Relaxed structures: Pm-3n W(100) on I4/m Ta4N5(001)

2 cells of W(100) on 1 of Ta4N5(001), with [01-1] along [100]; the film is strained by −3.9% and −3.9% in the plane and +2.5% along its normal. The learned potential PET-MAD placed the film on the substrate, for up to three pairs of terminations. DFT then relaxed up to 6 Å on each side of the interface, with the rest of the substrate held and the rest of the film rigid, and the same atoms of each slab alone.

The interface (N30Ta24W40), relaxed in r2SCAN+rVV10:
94
Lattice="6.8486 0 0 0 6.8486 0 0 0 38.4" pbc="T T F"
N 3.422 3.42 6.954
N 4.691 0.669 7.054
N 0.678 2.151 7.057
N 6.179 4.687 7.053
N 2.156 6.17 7.058
Ta 2.643 1.387 7.29
Ta 5.462 2.636 7.291
Ta 1.387 4.203 7.293
Ta 4.207 5.455 7.292
Ta 4.912 0.678 9.258
N 2.786 1.375 9.269
Ta 0.676 1.928 9.256
N 5.468 2.788 9.268
N 1.373 4.057 9.271
Ta 6.168 4.912 9.253
N 4.059 5.471 9.268
Ta 1.932 6.165 9.257
N 6.847 6.844 9.323
N 4.722 0.633 11.407
Ta 2.693 1.48 11.397
N 0.635 2.13 11.406
Ta 5.362 2.692 11.396
N 3.424 3.42 11.422
Ta 1.485 4.155 11.399
N 6.209 4.72 11.406
Ta 4.15 5.36 11.396
N 2.124 6.216 11.407
N 2.801 1.333 13.498
N 5.532 2.799 13.506
N 1.317 4.062 13.481
N 4.056 5.539 13.501
N 6.836 6.848 13.549
Ta 4.895 0.742 13.588
Ta 0.723 1.929 13.6
Ta 6.124 4.905 13.593
Ta 1.94 6.151 13.592
Ta 2.697 1.432 15.621
Ta 5.343 2.701 15.633
N 3.438 3.418 15.638
Ta 1.526 4.127 15.609
Ta 4.15 5.431 15.638
N 0.623 2.115 15.698
N 6.242 4.726 15.668
N 2.101 6.21 15.736
N 4.73 0.651 15.776
N 1.488 3.98 17.727
Ta 6.14 4.888 17.741
Ta 0.66 1.915 17.825
N 5.466 2.801 17.788
N 4.112 5.576 17.778
N 6.788 6.836 17.781
N 2.735 1.375 17.904
Ta 1.976 5.978 17.912
Ta 4.775 0.801 18.107
W 2.79 3.139 19.284
W 5.467 3.369 19.837
W 4.069 5.511 19.951
W 6.7 6.516 19.97
W 2.417 0.546 20.19
W 0.65 2.226 20.525
W 1.471 4.739 21.102
W 4.809 1.286 21.194
W 3.955 3.821 22.418
W 5.716 5.529 22.436
W 3.143 6.369 22.584
W 0.553 0.4 22.671
W 2.307 2.093 22.693
W 6.515 3.01 22.702
W 4.84 1.205 23.849
W 1.415 4.675 23.817
W 2.28 0.37 25.157
W 0.565 2.084 25.158
W 3.134 2.939 25.157
W 5.704 3.794 25.157
W 3.99 5.508 25.158
W 6.558 6.364 25.157
W 4.848 1.228 26.433
W 1.423 4.652 26.433
W 0.56 0.365 27.746
W 2.285 2.09 27.746
W 6.561 2.941 27.707
W 3.984 3.789 27.746
W 5.71 5.514 27.746
W 3.137 6.365 27.707
W 4.849 1.228 29.024
W 1.425 4.653 29.024
W 2.277 0.376 30.199
W 0.576 2.078 30.203
W 5.701 3.801 30.199
W 4.001 5.502 30.203
W 3.139 2.939 30.459
W 6.564 6.364 30.459
W 4.843 1.221 31.486
W 1.419 4.645 31.486

The strained slab of Pm-3n W(100) alone (W40), relaxed in r2SCAN+rVV10:
40
Lattice="6.8486 0 0 0 6.8486 0 0 0 25.6" pbc="T T F"
W 3.154 2.987 7.152
W 6.578 6.412 7.152
W 2.289 0.426 7.274
W 0.592 2.123 7.273
W 5.714 3.851 7.274
W 4.017 5.548 7.273
W 4.866 1.274 8.161
W 1.441 4.698 8.161
W 0.578 0.411 9.672
W 2.304 2.138 9.671
W 6.578 2.986 9.694
W 4.002 3.835 9.672
W 5.729 5.562 9.671
W 3.153 6.411 9.694
W 4.865 1.275 10.913
W 1.441 4.699 10.913
W 2.299 0.418 12.22
W 0.584 2.132 12.221
W 3.152 2.987 12.22
W 5.723 3.842 12.22
W 4.008 5.556 12.221
W 6.577 6.412 12.22
W 4.867 1.276 13.496
W 1.442 4.7 13.496
W 0.579 0.413 14.81
W 2.304 2.138 14.81
W 6.58 2.989 14.771
W 4.003 3.837 14.81
W 5.728 5.562 14.81
W 3.156 6.413 14.771
W 4.868 1.276 16.087
W 1.444 4.701 16.087
W 2.296 0.424 17.262
W 0.595 2.126 17.266
W 5.72 3.849 17.262
W 4.019 5.55 17.266
W 3.158 2.987 17.522
W 6.582 6.412 17.522
W 4.862 1.269 18.549
W 1.438 4.693 18.549

The interface (N30Ta24W40), relaxed in r2SCAN+rVV10:
94
Lattice="6.8486 0 0 0 6.8486 0 0 0 38.4" pbc="T T F"
N 3.422 3.42 7.163
N 4.691 0.669 7.263
N 0.678 2.151 7.265
N 6.179 4.687 7.262
N 2.156 6.17 7.267
Ta 2.643 1.387 7.498
Ta 5.462 2.636 7.499
Ta 1.387 4.203 7.502
Ta 4.207 5.455 7.5
Ta 4.912 0.678 9.467
N 2.786 1.375 9.477
Ta 0.676 1.928 9.465
N 5.468 2.788 9.477
N 1.373 4.057 9.479
Ta 6.168 4.912 9.462
N 4.059 5.471 9.476
Ta 1.932 6.165 9.465
N 6.847 6.844 9.531
N 4.722 0.633 11.615
Ta 2.693 1.48 11.605
N 0.635 2.13 11.615
Ta 5.362 2.692 11.605
N 3.424 3.42 11.631
Ta 1.485 4.155 11.607
N 6.209 4.72 11.614
Ta 4.15 5.36 11.604
N 2.124 6.216 11.615
N 2.796 1.315 13.726
N 5.524 2.787 13.698
N 1.312 4.048 13.718
N 4.053 5.521 13.687
Ta 4.902 0.713 13.804
Ta 0.717 1.941 13.803
Ta 6.127 4.913 13.788
Ta 1.951 6.119 13.794
N 0.004 6.848 13.761
Ta 5.361 2.678 15.829
N 3.432 3.421 15.848
Ta 4.155 5.38 15.798
Ta 2.685 1.472 15.882
N 0.613 2.126 15.922
Ta 1.495 4.138 15.854
N 6.221 4.727 15.887
N 2.129 6.214 15.927
N 4.71 0.627 15.962
N 0.041 0.007 17.86
N 2.74 1.373 18.022
N 5.443 2.775 17.967
N 1.332 4.092 17.981
Ta 6.136 4.922 18.005
N 4.129 5.4 17.984
Ta 0.636 2.03 18.079
Ta 2.186 6.069 18.086
Ta 4.826 0.695 18.245
W 4.216 3.479 19.506
W 0.264 6.807 19.932
W 2.457 1.524 20.089
W 1.435 4.127 20.065
W 5.63 4.949 21.045
W 3.004 5.869 21.116
W 4.824 0.788 21.176
W 6.698 2.486 21.243
W 3.843 3.262 22.189
W 0.584 6.727 22.406
W 3.067 0.693 23.592
W 1.335 2.376 23.601
W 6.461 4.114 23.636
W 2.202 4.911 23.566
W 4.761 5.818 23.586
W 5.608 1.55 23.673
W 3.911 3.263 24.861
W 0.502 6.646 24.92
W 4.784 0.685 26.179
W 2.216 1.541 26.181
W 6.494 2.396 26.18
W 1.36 4.109 26.179
W 5.641 4.965 26.181
W 3.07 5.82 26.18
W 3.928 3.253 27.492
W 0.504 6.678 27.492
W 3.069 0.687 28.739
W 5.642 1.54 28.71
W 1.366 2.39 28.74
W 6.494 4.111 28.739
W 2.217 4.964 28.71
W 4.791 5.814 28.74
W 3.93 3.251 30.194
W 0.506 6.675 30.194
W 4.785 0.683 31.138
W 6.497 2.398 31.131
W 1.361 4.107 31.138
W 3.072 5.822 31.131
W 2.218 1.544 31.34
W 5.643 4.968 31.34

The strained slab of Pm-3n W(100) alone (W40), relaxed in r2SCAN+rVV10:
40
Lattice="6.8486 0 0 0 6.8486 0 0 0 25.6" pbc="T T F"
W 3.993 3.345 7.079
W 0.568 6.769 7.079
W 2.281 1.633 8.161
W 5.705 5.057 8.161
W 4.854 0.782 8.279
W 6.556 2.484 8.281
W 1.43 4.207 8.279
W 3.132 5.908 8.281
W 3.993 3.345 9.537
W 0.569 6.769 9.537
W 3.135 0.778 10.782
W 1.426 2.487 10.781
W 6.56 4.202 10.782
W 4.85 5.911 10.781
W 5.705 1.633 10.856
W 2.28 5.057 10.856
W 3.993 3.345 12.139
W 0.569 6.769 12.139
W 4.85 0.776 13.383
W 2.282 1.633 13.384
W 6.559 2.487 13.384
W 1.425 4.201 13.383
W 5.706 5.057 13.384
W 3.135 5.912 13.384
W 3.994 3.345 14.695
W 0.569 6.769 14.695
W 3.135 0.779 15.942
W 5.707 1.632 15.914
W 1.432 2.482 15.943
W 6.559 4.203 15.942
W 2.283 5.056 15.914
W 4.856 5.906 15.943
W 3.996 3.342 17.398
W 0.571 6.767 17.398
W 4.85 0.775 18.341
W 6.562 2.49 18.334
W 1.426 4.199 18.341
W 3.138 5.914 18.334
W 2.284 1.636 18.544
W 5.708 5.06 18.544
